Relaxed crystal structures

Tb2Ag2Zn15 (R-3m), relaxed in r2SCAN:
{"group": "R-3m", "cell": {"a": 8.947, "c": 13.024}, "sites": [["Tb", "6c", 0, 0, 0.3415], ["Ag", "6c", 0, 0, 0.1069], ["Zn", "9d", 0.5, 0, 0.5], ["Zn", "18f", 0.297, 0, 0], ["Zn", "18h", 0.1619, 0.8381, 0.4873]]}

Ba2Mg12Zn7 (P-6), relaxed in r2SCAN:
{"group": "P-6", "cell": {"a": 11.279, "c": 4.333}, "sites": [["Ba", "1a", 0, 0, 0], ["Ba", "1d", "1/3", "2/3", 0.5], ["Mg", "3j", 0.0969, 0.3826, 0], ["Mg", "3j", 0.3905, 0.2087, 0], ["Mg", "3k", 0.0452, 0.7592, 0.5], ["Mg", "3k", 0.548, 0.1182, 0.5], ["Zn", "1e", "2/3", "1/3", 0], ["Zn", "3j", 0.0669, 0.6116, 0], ["Zn", "3k", 0.2575, 0.0407, 0.5]]}

AgZn2Al (Pmm2), relaxed in r2SCAN:
{"group": "Pmm2", "cell": {"a": 2.848, "b": 4.52, "c": 4.765}, "sites": [["Ag", "1a", 0, 0, 0], ["Zn", "1c", 0.5, 0, 0.5013], ["Zn", "1d", 0.5, 0.5, 0.1834], ["Al", "1b", 0, 0.5, 0.6741]]}

Mg3Zn11 (Immm), relaxed in r2SCAN:
{"group": "Immm", "cell": {"a": 4.193, "b": 9.661, "c": 10.951}, "sites": [["Mg", "2a", 0, 0, 0], ["Mg", "4i", 0, 0, 0.2773], ["Zn", "2d", 0.5, 0, 0.5], ["Zn", "4h", 0, 0.1503, 0.5], ["Zn", "8l", 0, 0.2774, 0.1448], ["Zn", "8l", 0, 0.3708, 0.3699]]}

Mg3Zn11 (P-6m2), relaxed in r2SCAN:
{"group": "P-6m2", "cell": {"a": 5.057, "c": 9.914}, "sites": [["Mg", "1c", "1/3", "2/3", 0], ["Mg", "1e", "2/3", "1/3", 0], ["Mg", "1d", "1/3", "2/3", 0.5], ["Zn", "1f", "2/3", "1/3", 0.5], ["Zn", "6n", 0.5003, 0.4997, 0.2545], ["Zn", "2g", 0, 0, 0.123], ["Zn", "2g", 0, 0, 0.3785]]}

Mg2Zn5 (P6/mmm), no spin, relaxed in r2SCAN:
{"group": "P6/mmm", "cell": {"a": 5.104, "c": 5.001}, "sites": [["Mg", "2c", "1/3", "2/3", 0], ["Zn", "2e", 0, 0, 0.2447], ["Zn", "3g", 0.5, 0, 0.5]]}
